Relaxed surfaces of MgB4 (Pnma)

Miller indices refer to the conventional cell with roughly a = 5.5 Å, b = 4.4 Å, c = 7.5 Å. A slab's termination, or an adsorbate's site, needn't be the most stable one. Unless it was free, the lattice is the bulk crystal's, which may come from another functional.

A (210) slab (80 B and 20 Mg atoms), relaxed in r2SCAN+rVV10:
100
Lattice="7.3793 0 0 0 10.3246 0 0 0 24.5757" pbc="T T F"
B 6.806 0.09 7.341
B 3.337 2.634 7.329
Mg 1.096 3.46 7.344
B 4.263 5.253 7.341
B 0.353 7.797 7.329
Mg 2.593 8.623 7.344
B 2.387 1.44 7.369
B 4.75 3.701 7.368
B 1.302 6.603 7.369
B 6.319 8.864 7.368
B 1.034 0.628 7.953
Mg 4.687 0.738 7.951
B 6.888 1.595 8.011
B 6.272 3.178 8.024
B 2.656 5.791 7.953
Mg 6.381 5.9 7.951
B 4.181 6.758 8.011
B 4.797 8.341 8.024
B 3.326 4.139 8.234
B 0.364 9.301 8.234
B 0.496 1.282 9.54
B 6.913 3.911 9.467
B 3.194 6.445 9.54
B 4.156 9.073 9.467
B 6.313 2.236 9.614
B 2.539 4.876 9.554
B 4.756 7.398 9.614
B 1.15 10.038 9.554
Mg 2.701 2.27 9.727
Mg 0.989 7.432 9.727
B 1.07 4.401 10.307
Mg 4.727 4.396 10.31
B 2.619 9.563 10.307
Mg 6.341 9.558 10.31
B 4.17 0.17 10.371
B 4.851 1.73 10.426
B 0.466 2.713 10.431
B 6.899 5.332 10.371
B 6.218 6.892 10.426
B 3.224 7.875 10.431
B 4.162 2.46 11.806
B 1.117 3.423 11.83
B 6.907 7.622 11.806
B 2.572 8.585 11.83
Mg 1.023 0.791 11.919
B 0.451 4.989 11.877
Mg 2.667 5.953 11.919
B 3.239 10.151 11.877
B 4.793 0.777 11.964
B 6.276 5.939 11.964
B 2.586 2.932 12.612
B 1.103 8.095 12.612
B 6.262 0.286 12.746
Mg 6.356 2.918 12.657
B 4.14 3.883 12.699
B 4.807 5.449 12.746
Mg 4.713 8.081 12.657
B 6.929 9.045 12.699
B 3.217 1.249 12.77
B 0.472 6.412 12.77
B 6.913 0.996 14.145
B 4.156 6.158 14.145
B 2.529 1.979 14.15
B 3.209 3.539 14.204
B 1.161 7.141 14.15
B 0.481 8.702 14.204
Mg 1.038 4.475 14.265
B 4.76 4.471 14.269
Mg 2.652 9.638 14.265
B 6.309 9.633 14.269
Mg 4.679 1.439 14.849
Mg 6.39 6.601 14.849
B 1.067 1.473 14.961
B 6.883 2.427 15.036
B 6.229 3.996 15.022
B 2.623 6.636 14.961
B 4.186 7.589 15.036
B 4.84 9.158 15.022
B 3.223 4.961 15.109
B 0.467 10.123 15.109
B 7.015 4.733 16.341
B 4.053 9.895 16.341
B 1.107 0.531 16.551
B 0.491 2.114 16.565
Mg 2.692 2.971 16.625
B 6.346 3.081 16.623
B 2.583 5.693 16.551
B 3.199 7.276 16.565
Mg 0.998 8.134 16.625
B 4.723 8.243 16.623
B 2.629 0.008 17.207
Mg 6.283 0.249 17.232
B 4.042 1.075 17.247
B 4.992 2.269 17.207
B 0.574 3.619 17.235
B 1.06 5.17 17.207
Mg 4.786 5.411 17.232
B 7.027 6.237 17.247
B 6.077 7.431 17.207
B 3.116 8.781 17.235

A (013) slab (80 B and 20 Mg atoms), relaxed in r2SCAN+rVV10:
100
Lattice="5.4778 0 0 0 15.0593 0 0 0 24.2061" pbc="T T F"
B 4.704 0.111 7.251
B 3.513 7.64 7.251
B 0.117 1.487 7.483
B 3.989 1.519 7.455
Mg 5.091 3.869 7.489
B 1.622 5.202 7.519
B 2.622 9.017 7.483
B 4.228 9.049 7.455
Mg 3.125 11.399 7.489
B 1.117 12.732 7.519
B 2.825 6.217 7.6
Mg 0.556 7.426 7.589
B 5.392 13.747 7.6
Mg 2.182 14.955 7.589
B 1.863 3.808 8.364
B 0.876 11.338 8.364
B 1.183 2.277 8.483
B 2.946 2.365 8.476
B 1.556 9.807 8.483
B 5.271 9.895 8.476
B 2.398 5.33 9.242
B 0.341 12.859 9.242
B 3.415 3.817 9.367
B 4.801 11.347 9.367
B 4.137 5.272 9.497
B 4.079 12.802 9.497
Mg 5.122 0.209 9.603
Mg 3.095 7.738 9.603
B 2.005 1.426 9.682
B 0.734 8.956 9.682
B 3.434 2.336 10.223
B 4.782 9.866 10.223
Mg 0.208 3.258 10.358
Mg 2.531 10.788 10.358
B 0.706 7.503 10.451
B 2.033 15.033 10.451
B 1.502 6.014 10.568
B 5.171 6.058 10.608
B 1.237 13.544 10.568
B 3.046 13.588 10.608
B 2.441 1.482 11.448
B 0.298 9.012 11.448
B 4.266 1.514 11.454
B 3.951 9.043 11.454
B 3.456 0.014 11.566
B 4.761 7.544 11.566
Mg 2.981 4.149 11.757
B 0.731 5.158 11.802
Mg 5.235 11.679 11.757
B 2.008 12.688 11.802
B 4.747 6.087 12.404
Mg 2.496 7.096 12.449
B 3.47 13.617 12.404
Mg 0.242 14.625 12.449
B 0.717 3.701 12.64
B 2.022 11.231 12.64
B 1.527 2.201 12.752
B 5.18 2.233 12.758
B 1.212 9.731 12.752
B 3.037 9.762 12.758
B 0.307 5.187 13.598
B 3.976 5.231 13.638
B 2.432 12.716 13.598
B 4.241 12.761 13.638
Mg 2.947 0.457 13.849
B 4.772 3.742 13.755
Mg 5.27 7.987 13.849
B 3.445 11.271 13.755
B 0.695 1.379 13.983
B 2.043 8.909 13.983
B 4.744 2.289 14.524
B 3.473 9.819 14.524
Mg 2.383 3.507 14.603
Mg 0.356 11.036 14.603
B 1.34 5.973 14.709
B 1.398 13.502 14.709
B 2.062 7.428 14.839
B 0.677 14.957 14.839
B 3.08 5.915 14.964
B 5.137 13.445 14.964
B 0.207 1.35 15.73
B 3.922 1.438 15.723
B 2.532 8.88 15.73
B 4.294 8.967 15.723
B 3.615 7.437 15.842
B 4.602 14.966 15.842
Mg 4.921 3.819 16.617
B 2.653 5.028 16.606
Mg 3.295 11.349 16.617
B 0.086 12.558 16.606
B 2.856 2.228 16.723
B 3.856 6.043 16.687
Mg 0.387 7.375 16.717
B 5.361 9.758 16.723
B 4.361 13.572 16.687
Mg 2.352 14.905 16.717
B 1.25 2.196 16.751
B 1.489 9.726 16.751
B 1.965 3.604 16.955
B 0.774 11.134 16.955

A (011) slab (48 B and 12 Mg atoms), relaxed in r2SCAN+rVV10 with the first 20 atoms held:
60
Lattice="5.4778 0 0 0 8.5791 0 0 0 24.6019" pbc="T T F"
Mg 0.235 0.324 10.924
Mg 2.504 4.614 10.924
B 0.731 2.647 11.325
B 2.008 6.936 11.325
B 4.747 3.701 11.358
B 3.47 7.99 11.358
Mg 2.974 1.734 11.76
Mg 5.242 6.023 11.76
B 0.731 1.79 12.769
B 0.282 3.556 12.841
B 2.008 6.08 12.769
B 2.457 7.846 12.841
B 3.946 3.579 12.854
B 4.27 7.869 12.854
B 1.531 0.536 13.593
B 5.196 0.559 13.607
B 1.207 4.826 13.593
B 3.021 4.848 13.607
B 4.747 2.325 13.678
B 3.47 6.615 13.678
Mg 0.261 2.397 7.257
Mg 2.478 6.686 7.257
B 1.993 0.633 7.512
B 0.746 4.923 7.512
B 3.424 1.472 7.573
B 4.793 5.761 7.573
Mg 2.999 3.863 7.948
Mg 5.218 8.153 7.948
B 0.763 4.054 9.008
B 1.976 8.344 9.008
B 2.438 1.469 9.097
B 4.225 1.561 9.092
B 0.301 5.758 9.097
B 3.991 5.851 9.092
B 1.531 2.768 9.823
B 5.189 2.817 9.829
B 1.208 7.058 9.823
B 3.028 7.107 9.829
B 3.455 0.283 9.937
B 4.761 4.573 9.937
Mg 2.531 2.417 14.628
Mg 0.208 6.707 14.628
B 0.812 0.498 15.079
B 4.778 1.465 15.143
B 1.927 4.788 15.079
B 3.438 5.755 15.143
Mg 5.252 3.69 15.878
Mg 2.964 7.98 15.878
B 2.006 3.825 16.521
B 0.733 8.114 16.521
B 0.356 1.274 16.593
B 2.383 5.564 16.593
B 4.048 1.383 16.704
B 4.169 5.673 16.704
B 1.456 2.401 17.063
B 1.282 6.691 17.063
B 3.097 2.694 17.218
B 5.119 6.983 17.218
B 4.731 0.016 17.275
B 3.486 4.306 17.275

A (123) slab (112 B and 28 Mg atoms), relaxed in r2SCAN+rVV10:
140
Lattice="10.1788 0 0 4.0147 11.093 0 0 0 25.1596" pbc="T T F"
Mg 9.842 0.264 7.399
B 1.853 2.875 7.433
Mg 8.258 10.621 7.528
B 8.765 2.391 7.594
B 11.3 4.302 7.59
B 2.885 1.544 7.744
B 6.097 1.463 7.72
B 3.138 8.265 7.726
B 7.702 1.1 7.865
B 9.003 8.309 7.852
B 10.338 2.84 8.035
B 7.863 7.226 7.984
B 5.66 3.074 8.084
Mg 8.575 4.938 8.143
B 7.291 2.817 8.17
B 3.618 6.84 8.168
B 2.106 0.172 8.33
B 4.546 1.838 8.257
Mg 11.249 6.703 8.318
Mg 3.235 4.623 8.389
B 1.324 1.607 8.611
Mg 5.823 6.335 8.619
B 12.913 9.498 8.706
B 9.777 9.237 8.965
B 7.095 8.28 9.141
B 12.238 11.018 9.071
B 10.621 4.176 9.156
B 6.519 3.79 9.35
B 3.977 8.241 9.314
B 6.565 10.021 9.41
B 4.793 3.141 9.492
B 8.758 7.837 9.561
B 11.325 9.591 9.589
B 10.712 2.508 9.821
B 3.035 6.826 9.821
B 8.279 9.51 9.759
B 5.561 8.619 9.89
Mg 5.49 0.485 10.086
B 12.575 8.368 10.128
Mg 0.097 0.155 10.268
B 9.905 5.125 10.305
Mg 8.14 2.381 10.375
Mg 2.74 1.977 10.501
B 6.784 4.948 10.513
B 4.056 4.009 10.71
B 9.343 6.673 10.659
B 11.735 10.959 10.697
B 11.16 3.899 10.866
B 7.522 10.489 10.901
B 5.781 3.496 11.007
B 3.559 5.693 11.02
B 5.881 9.81 11.065
B 8.352 5.247 11.182
B 5.297 5.181 11.288
B 11.839 9.279 11.333
B 10.206 2.458 11.437
B 2.567 4.259 11.511
Mg 6.623 7.22 11.492
Mg 11.453 6.781 11.577
B 9.595 4.023 11.723
Mg 9.261 8.935 11.816
B 6.998 0.795 11.898
Mg 3.927 8.57 11.916
B 3.833 0.593 12.067
B 6.354 2.345 12.199
B 8.809 6.605 12.264
B 5.146 10.714 12.306
B 12.26 10.656 12.414
B 4.574 6.115 12.476
B 6.868 10.234 12.55
B 0.615 1.33 12.61
B 5.402 0.907 12.745
B 2.909 5.449 12.683
B 2.337 0.85 12.853
B 8.853 4.959 12.896
B 11.308 9.219 12.961
B 13.829 10.971 13.092
Mg 3.556 2.994 13.244
Mg 8.401 2.629 13.344
B 10.664 10.768 13.262
B 8.067 7.541 13.437
Mg 6.209 4.783 13.583
B 4.916 7.305 13.648
Mg 11.039 4.344 13.668
B 7.456 9.106 13.723
B 5.823 2.285 13.826
B 12.365 6.383 13.872
B 9.31 6.316 13.978
B 1.602 1.753 14.094
B 3.924 5.871 14.139
B 11.881 8.067 14.153
B 10.14 1.075 14.258
B 6.502 7.664 14.293
B 3.427 7.555 14.45
B 5.927 0.605 14.462
B 8.319 4.891 14.501
B 10.878 6.616 14.646
Mg 4.744 9.587 14.659
Mg 9.522 9.183 14.785
Mg 3.372 0.316 14.891
B 7.757 6.439 14.855
B 5.087 3.196 15.031
Mg 12.172 11.079 15.074
B 1.923 2.945 15.27
B 4.448 4.738 15.339
B 6.95 9.055 15.339
B 9.383 2.054 15.401
B 6.337 1.973 15.571
B 8.904 3.727 15.599
B 0.918 1.543 15.749
B 12.869 8.422 15.668
B 3.506 3.323 15.846
B 11.143 7.774 15.81
B 10.567 3.284 16.019
B 7.041 7.388 16.003
B 5.424 0.546 16.088
B 7.885 2.327 16.195
B 4.749 2.066 16.454
Mg 11.839 5.228 16.54
B 6.159 9.957 16.549
B 1.363 0.298 16.83
Mg 6.413 4.861 16.842
Mg 4.248 6.941 16.771
B 13.116 9.726 16.903
B 3.865 4.723 16.991
Mg 9.087 6.626 17.016
B 10.371 8.747 16.99
B 12.002 8.489 17.075
B 7.324 8.724 17.124
B 9.799 4.338 17.176
B 8.659 3.254 17.308
B 9.96 10.463 17.295
B 4.345 3.299 17.433
B 4.599 10.02 17.415
B 11.565 10.1 17.439
Mg 9.404 0.943 17.632
B 6.362 7.261 17.569
B 8.897 9.173 17.566
B 5.63 8.689 17.727
Mg 3.805 0.207 17.76

A (121) slab (96 B and 24 Mg atoms), relaxed in r2SCAN+rVV10:
120
Lattice="9.1902 0 0 -2.6602 9.825 0 0 0 25.6943" pbc="T T F"
Mg 3.184 5.089 6.916
B 5.887 5.128 7.115
B 7.474 5.241 7.441
B 5.168 6.588 7.432
B 1.204 5.939 7.536
Mg 1.103 8.741 7.667
B 4.215 9.56 7.657
B 5.204 3.782 7.917
B 1.702 0.002 8.027
B 5.488 0.501 8.014
Mg -1.849 7.724 7.965
B 4.902 8.074 8.022
B 6.981 1.254 8.148
B 1.382 1.542 8.057
B -0.401 5.709 8.168
Mg -0.287 3.289 8.322
B 5.541 2.243 8.509
B 2.127 6.808 8.636
B 4.864 5.233 8.65
B 3.866 6.732 8.746
B 2.675 1.082 9.179
B 4.382 1.053 9.184
B 1.698 2.57 9.312
B 0.993 5.557 9.306
Mg 8.593 0.238 9.375
B 7.031 2.215 9.531
B 4.925 7.729 9.75
B -0.472 6.43 9.813
B -0.982 9.558 9.767
Mg 3.85 3.59 9.973
B 1.576 4.086 10.041
Mg 6.783 4.837 10.029
B 1.126 7.229 9.976
B 4.776 6.004 10.135
Mg 2.918 9.004 10.109
B 5.401 1.877 10.271
B -0.388 8.108 10.455
B 1.548 1.243 10.562
B 0.562 2.781 10.749
B 8.037 2.959 10.671
B -1.505 6.839 11.099
B 5.941 6.996 11.076
B 4.969 8.538 11.219
B 6.908 1.696 11.27
Mg 2.588 6.062 11.498
B 1.118 7.994 11.475
Mg 3.63 0.883 11.698
B 1.66 3.768 11.721
B 5.395 2.614 11.773
B 4.882 5.7 11.793
B 7.542 0.239 11.956
B 7.036 3.33 12.003
B 1.55 2.014 12.068
Mg -0.346 5.023 12.101
B -0.497 7.691 12.189
Mg -2.02 9.573 12.19
B 5.52 4.249 12.488
B 4.858 7.24 12.489
B 3.856 8.733 12.645
B 2.122 8.824 12.579
B 2.674 3.041 13.049
B 4.408 2.95 13.115
B 1.672 4.534 13.205
B 1.01 7.525 13.207
Mg 8.55 2.201 13.504
B 7.027 4.083 13.506
Mg 6.876 6.751 13.594
B 4.98 9.76 13.626
B 1.648 1.71 13.739
B -0.506 8.443 13.692
B 1.648 6.074 13.902
B 1.135 9.16 13.921
Mg 5.56 1.066 13.996
B 4.87 8.006 13.973
B 5.412 3.78 14.219
Mg 3.942 5.712 14.196
B 2.282 0.253 14.425
B 1.561 3.236 14.475
B 0.589 4.778 14.618
B -1.155 4.935 14.596
B 5.968 8.993 14.945
B -1.507 8.815 15.024
B 7.642 0.706 15.132
B 6.918 3.666 15.239
B 3.789 0.072 15.424
Mg 3.612 2.77 15.585
B 1.754 5.77 15.559
B 5.404 4.545 15.718
Mg -0.253 6.937 15.666
B 4.954 7.687 15.653
Mg 2.68 8.184 15.721
B 7.512 2.216 15.927
B 1.605 4.045 15.944
B 7.002 5.343 15.881
B -0.501 9.559 16.163
Mg 0.597 1.711 16.319
B 5.537 6.217 16.388
B 4.832 9.204 16.382
B 4.808 0.896 16.51
B 6.515 0.867 16.515
B 2.664 5.042 16.948
B 1.666 6.541 17.044
B 4.403 4.966 17.058
B 0.989 9.531 17.185
Mg 6.817 8.485 17.372
B 2.209 0.695 17.546
B 6.931 6.064 17.526
B 7.808 0.407 17.637
B 3.703 1.448 17.681
B 7.489 1.947 17.667
B 1.628 3.7 17.672
Mg -0.811 4.05 17.729
B 1.326 7.992 17.777
B 2.315 2.213 18.037
Mg 5.427 3.032 18.027
B 5.326 5.835 18.159
B 1.362 5.186 18.262
B -0.944 6.533 18.254
B 0.643 6.646 18.58
Mg 3.346 6.685 18.778

A (101) slab (48 B and 12 Mg atoms), relaxed in r2SCAN+rVV10:
60
Lattice="4.3758 0 0 0 9.1902 0 0 0 26.9117" pbc="T T F"
Mg 1.094 4.64 7.276
Mg 3.282 0.4 7.464
B 1.094 7.035 7.522
B 3.282 3.655 8.138
B 2.47 7.441 8.224
B 4.093 7.441 8.224
B 1.094 1.099 8.359
B 1.094 8.531 8.636
B 2.44 2.122 8.702
B 4.124 2.122 8.702
B 0.249 3.719 9.336
B 1.939 3.719 9.336
B 3.282 6.476 9.508
B 3.282 4.727 9.607
B 1.094 2.177 9.889
B 0.254 7.623 9.958
B 1.934 7.623 9.958
Mg 3.282 0.712 10.495
Mg 1.094 5.495 10.726
B 3.282 7.582 10.977
B 1.094 1.586 11.547
Mg 3.282 3.635 11.685
Mg 1.094 8.481 12.074
B 2.44 1.557 12.6
B 4.124 1.557 12.6
B 3.282 6.942 12.591
B 1.094 4.422 12.868
B 1.094 2.679 13.004
B 2.441 5.427 13.132
B 4.123 5.427 13.132
B 0.253 7.028 13.779
B 1.935 7.028 13.779
B 3.282 0.586 13.908
B 3.282 8.033 14.043
B 0.252 1.708 14.312
B 1.936 1.708 14.312
B 1.094 5.513 14.321
Mg 3.282 3.974 14.838
Mg 1.094 8.82 15.227
B 3.282 1.679 15.365
B 1.094 4.873 15.934
Mg 3.282 6.96 16.186
Mg 1.094 2.553 16.417
B 3.282 1.088 17.023
B 2.442 4.832 16.954
B 4.122 4.832 16.954
B 1.094 7.728 17.304
B 1.094 5.979 17.404
B 2.437 8.737 17.576
B 4.127 8.737 17.576
B 0.252 1.143 18.209
B 1.936 1.143 18.209
B 3.282 3.924 18.275
B 3.282 2.166 18.553
B 0.283 5.015 18.688
B 1.905 5.015 18.688
B 1.094 8.8 18.773
Mg 1.094 2.865 19.448
B 3.282 5.421 19.39
Mg 3.282 7.815 19.636

A (212) slab (96 B and 24 Mg atoms), relaxed in r2SCAN+rVV10 with the first 48 atoms held:
120
Lattice="9.1902 0 0 3.265 9.7947 0 0 0 26.6168" pbc="T T F"
B 2.679 3.729 11.093
Mg 8.824 8.628 11.09
B 4.415 3.668 11.215
B 8.04 6.127 11.193
Mg 3.632 1.167 11.318
B 9.776 6.066 11.315
B 10.888 7.467 11.53
B 5.421 4.985 11.597
B 5.517 8.224 11.893
B 7.571 0.842 11.965
Mg 8.507 3.292 11.963
B 7.034 7.22 12.022
B 10.758 4.738 12.089
B 10.888 8.967 12.284
Mg 0.683 0.618 12.41
B 1.619 3.068 12.408
B 5.421 6.485 12.351
B 6.938 5.48 12.48
B 10.758 6.238 12.843
B 7.034 8.72 12.776
Mg 5.559 2.743 13.055
B 2.679 7.638 13.058
B 4.775 0.242 13.158
B 4.415 7.577 13.18
B 6.511 0.181 13.28
Mg 3.632 5.077 13.283
B 7.623 1.582 13.495
B 5.421 8.895 13.562
B 2.252 2.339 13.858
B 7.571 4.752 13.93
Mg 8.507 7.201 13.928
B 3.769 1.335 13.987
B 10.758 8.647 14.054
B 7.623 3.082 14.249
B 2.156 0.6 14.316
Mg 9.873 4.528 14.375
B 10.81 6.978 14.373
B 6.938 9.39 14.445
B 3.769 2.835 14.741
B 7.493 0.353 14.808
B 8.604 1.754 15.023
Mg 5.559 6.653 15.02
B 1.15 1.692 15.145
B 4.775 4.152 15.123
B 6.511 4.091 15.245
Mg 3.632 8.987 15.248
B 2.156 3.01 15.527
B 7.623 5.492 15.46
Mg 8.839 0.897 7.275
B 3.925 8.107 7.404
B 11.441 8.098 7.473
B 4.811 9.467 7.663
B 1.668 2.935 8.031
Mg 2.468 5.576 7.993
B 10.345 9.185 8.027
B 5.652 0.231 8.132
B 4.718 6.721 8.144
B 1.762 1.22 8.253
B 10.223 7.451 8.49
B 8.799 8.358 8.479
Mg 3.866 2.78 8.628
B 5.051 5.351 8.703
B 7.055 0.939 8.789
Mg 8.855 4.434 8.875
B 4.708 8.284 8.926
B 7.68 9.459 9.142
B 5.931 9.62 9.07
B 8.058 2.224 9.187
B 9.82 2.165 9.345
Mg 6.848 7.093 9.317
B 5.404 1.1 9.556
B 1.698 3.575 9.598
B 5.548 4.304 9.918
B 7.065 3.302 10.043
B 10.79 6.722 9.996
Mg 11.767 9.23 10.02
B 1.633 0.845 10.101
B 10.852 5.059 10.332
B 5.423 2.575 10.355
B 6.928 1.575 10.499
Mg 3.89 6.583 10.527
B 4.884 8.968 10.457
B 7.067 4.794 10.799
B 1.581 2.325 10.889
Mg 5.249 1.233 15.833
B 2.239 6.222 15.846
B 7.564 8.647 15.871
B 7.54 2.754 16.006
B 3.741 5.246 15.974
B 7.566 6.98 16.229
B 7.515 1.085 16.299
B 2.114 4.493 16.302
B 3.654 3.509 16.424
Mg 9.861 8.439 16.362
B 7.535 4.225 16.764
B 3.793 6.732 16.776
B 8.57 5.655 16.988
B 10.322 5.579 17.158
B 4.79 8.151 17.16
Mg 2.241 1.025 17.299
B 6.515 8.003 17.256
B 7.735 9.329 17.421
B 4.225 2.489 17.649
B 11.296 6.901 17.557
B 8.073 0.316 17.703
Mg 5.353 5.015 17.662
Mg 9.579 3.412 17.898
B 3.733 9.355 17.976
B 7.422 6.615 18.057
B 3.508 7.671 18.1
B 4.541 1.117 18.2
Mg 6.788 2.27 18.345
B 7.523 4.915 18.314
B 11.226 8.448 18.3
B 9.533 1.127 18.622
B 7.63 8.162 18.656
B 8.544 9.492 18.926
Mg 9.491 6.923 19.083
B 10.241 9.532 19.169
B 8.324 0.564 19.478

A (203) slab (96 B and 24 Mg atoms), relaxed in r2SCAN+rVV10:
120
Lattice="4.3758 0 0 0 22.0877 0 0 0 25.9192" pbc="T T F"
Mg 3.282 21.538 7.347
B 3.282 2.759 7.677
B 1.094 19.107 7.929
B 1.094 0.353 8.073
Mg 1.094 16.713 8.142
B 2.426 1.402 8.204
B 4.138 1.402 8.204
B 3.282 5.939 8.256
B 0.275 6.968 8.406
B 1.913 6.968 8.406
Mg 3.282 9.522 8.377
B 0.285 3.13 8.461
B 1.903 3.13 8.461
B 3.282 4.196 8.54
B 2.467 19.654 8.536
B 4.096 19.654 8.536
B 1.094 20.801 8.697
Mg 3.282 12.686 9.099
B 3.282 16.018 9.205
B 1.094 1.699 9.345
B 3.282 7.375 9.318
B 1.094 10.545 9.271
Mg 1.094 5.125 9.414
B 1.094 13.592 9.946
B 3.282 19.027 10.002
Mg 1.094 8.36 10.115
B 2.44 14.629 10.056
B 4.124 14.629 10.056
B 0.254 20.237 10.184
B 1.934 20.237 10.184
Mg 3.282 0.479 10.278
B 2.436 10.765 10.294
B 4.128 10.765 10.294
B 0.249 16.322 10.354
B 1.939 16.322 10.354
B 3.282 17.351 10.437
B 1.094 11.935 10.464
Mg 3.282 3.683 10.865
B 1.094 1.563 11.106
B 3.282 7.112 11.062
B 1.094 14.95 11.211
B 3.282 20.426 11.192
Mg 1.094 18.302 11.343
B 1.094 4.654 11.79
B 3.282 10.096 11.79
B 2.442 5.709 11.862
B 4.122 5.709 11.862
B 0.252 11.272 11.947
B 1.936 11.272 11.947
B 2.441 1.787 12.137
B 4.123 1.787 12.137
Mg 3.282 13.629 12.066
Mg 1.094 21.482 12.075
B 0.255 7.398 12.194
B 1.933 7.398 12.194
B 1.094 2.969 12.288
B 3.282 8.431 12.28
Mg 3.282 16.727 12.696
B 1.094 14.689 12.939
B 3.282 20.156 12.911
B 1.094 6.008 13.008
B 3.282 11.474 12.98
Mg 1.094 9.436 13.223
B 3.282 1.106 13.631
B 1.094 17.732 13.639
B 2.443 18.765 13.725
B 4.121 18.765 13.725
B 0.253 2.289 13.782
B 1.935 2.289 13.782
Mg 3.282 4.681 13.844
Mg 1.094 12.534 13.853
B 2.44 14.891 13.972
B 4.124 14.891 13.972
B 1.094 16.068 14.13
B 0.254 20.454 14.058
B 1.934 20.454 14.058
B 3.282 21.509 14.129
Mg 3.282 7.861 14.576
B 1.094 5.737 14.727
B 3.282 11.213 14.708
B 3.282 2.513 14.814
B 1.094 19.051 14.857
Mg 1.094 0.392 15.054
B 1.094 8.812 15.482
B 3.282 14.228 15.455
Mg 1.094 3.597 15.641
B 2.437 9.842 15.565
B 4.127 9.842 15.565
B 0.248 15.398 15.625
B 1.94 15.398 15.625
B 2.442 5.926 15.735
B 4.122 5.926 15.735
Mg 3.282 17.803 15.804
B 1.094 7.136 15.917
B 0.252 11.534 15.863
B 1.936 11.534 15.863
B 3.282 12.571 15.973
Mg 3.282 21.038 16.505
B 3.282 2.377 16.574
B 3.282 15.618 16.648
B 1.094 18.788 16.601
B 1.094 10.145 16.714
Mg 1.094 13.478 16.82
B 3.282 5.362 17.222
B 0.28 6.509 17.383
B 1.908 6.509 17.383
B 1.094 21.967 17.379
B 2.473 0.945 17.458
B 4.091 0.945 17.458
Mg 1.094 16.641 17.542
B 2.463 19.195 17.513
B 4.101 19.195 17.513
B 0.238 2.673 17.716
B 1.95 2.673 17.716
B 1.094 20.224 17.664
B 3.282 3.722 17.847
Mg 3.282 9.451 17.777
B 3.282 7.057 17.99
B 1.094 1.316 18.242
Mg 1.094 4.626 18.572

A (100) slab (32 B and 8 Mg atoms), relaxed in r2SCAN+rVV10 with the first 16 atoms held:
40
Lattice="4.3758 0 0 0 7.3793 0 0 0 24.805" pbc="T T F"
B 0.255 4.151 10.395
B 1.933 4.151 10.395
B 1.094 1.12 10.871
B 3.282 4.81 11.195
B 2.442 0.462 11.671
B 4.121 0.462 11.671
B 3.282 6.285 12.121
Mg 3.282 2.664 12.167
Mg 1.094 4.715 12.638
B 1.094 1.094 12.684
B 0.255 6.918 13.134
B 1.933 6.918 13.134
B 1.094 2.569 13.61
B 3.282 6.259 13.934
B 2.442 3.228 14.41
B 4.121 3.228 14.41
Mg 1.094 4.617 7.635
B 1.094 0.792 7.654
B 0.295 6.746 7.669
B 1.893 6.746 7.669
B 3.282 6.008 8.149
Mg 3.282 1.158 8.196
B 1.094 2.414 8.221
B 2.447 3.141 9.02
B 4.116 3.141 9.02
B 3.282 4.72 9.338
B 1.094 2.575 10.024
Mg 1.094 6.431 10.042
Mg 3.282 0.948 14.763
B 3.282 4.805 14.781
B 1.094 2.659 15.467
B 0.259 4.239 15.785
B 1.929 4.239 15.785
B 3.282 4.965 16.584
Mg 1.094 6.221 16.609
B 1.094 1.372 16.656
B 2.483 0.633 17.136
B 4.081 0.633 17.136
Mg 3.282 2.762 17.17
B 3.282 6.587 17.151

A (111) slab (64 B and 16 Mg atoms), relaxed in r2SCAN+rVV10 with the first 29 atoms held:
80
Lattice="7.011 0 0 2.7311 8.1328 0 0 0 26.7495" pbc="T T F"
B 2.268 5.344 11.278
B 7.646 4.594 11.394
B 2.096 3.539 11.473
B 7.474 2.788 11.59
B 4.236 0.311 11.862
Mg 4.372 2.715 11.912
B 4.459 7.271 12.196
B 2.992 6.44 12.422
B 2.603 0.707 12.51
B 1.879 2.289 12.606
B 6.599 4.042 12.585
Mg 6.512 0.509 12.774
Mg 7.51 6.186 13.196
B 7.423 2.653 13.385
B 5.132 4.407 13.364
B 4.019 0.255 13.548
B 4.408 5.988 13.46
B 5.283 7.558 13.773
Mg 2.639 3.981 14.058
B 2.775 6.385 14.108
B 6.548 3.907 14.38
B 4.915 3.156 14.497
B 6.375 2.102 14.575
B 4.743 1.351 14.692
Mg 1.641 1.278 15.014
B 4.236 7.006 14.964
B 8.739 5.833 15.299
B 7.272 5.003 15.524
B 2.603 7.403 15.612
B 7.131 0.792 7.307
B 3.545 7.419 7.446
B 0.99 2.26 7.524
B 2.061 3.345 7.605
Mg 8.155 6.872 7.797
B 5.646 0.983 8.002
B 3.318 6.039 8.271
B 4.929 6.744 8.27
B 3.133 4.28 8.457
B 4.801 5.101 8.455
B 7.001 1.693 8.803
Mg 6.964 4.084 8.772
B 4.46 0.546 9.07
B 5.758 7.816 9.325
B 5.32 2.107 9.383
B 4.597 3.709 9.388
Mg 2.398 1.911 9.465
B 2.27 5.458 9.486
Mg 3.234 7.649 10.095
B 3.132 4.089 10.246
B 7.834 5.839 10.259
B 7.159 7.418 10.395
B 6.751 1.707 10.484
B 5.28 0.88 10.679
Mg 5.385 5.442 10.917
B 5.516 7.819 11.007
B 6.177 0.857 15.709
B 3.878 2.611 15.717
Mg 6.584 7.244 15.868
Mg 4.843 4.809 16.162
B 4.734 1.217 16.521
B 2.406 2.982 16.491
B 1.697 4.584 16.607
B 4.014 6.955 16.621
B 2.54 6.172 16.9
B 7.062 4.992 17.211
Mg 6.789 2.516 17.331
B 3.834 2.439 17.5
B 2.14 1.666 17.565
B 3.66 0.635 17.694
B 4.78 8.076 17.657
B 8.452 5.689 18.07
B 4.646 3.633 18.408
B 5.951 4.485 18.39
Mg 8.632 8.061 18.366
B 6.874 5.938 18.672
B 1.011 1.106 18.795
Mg 4.211 5.999 18.817
B 6.178 7.527 18.888
Mg 2.206 3.525 19.018
B 2.217 0.279 19.438
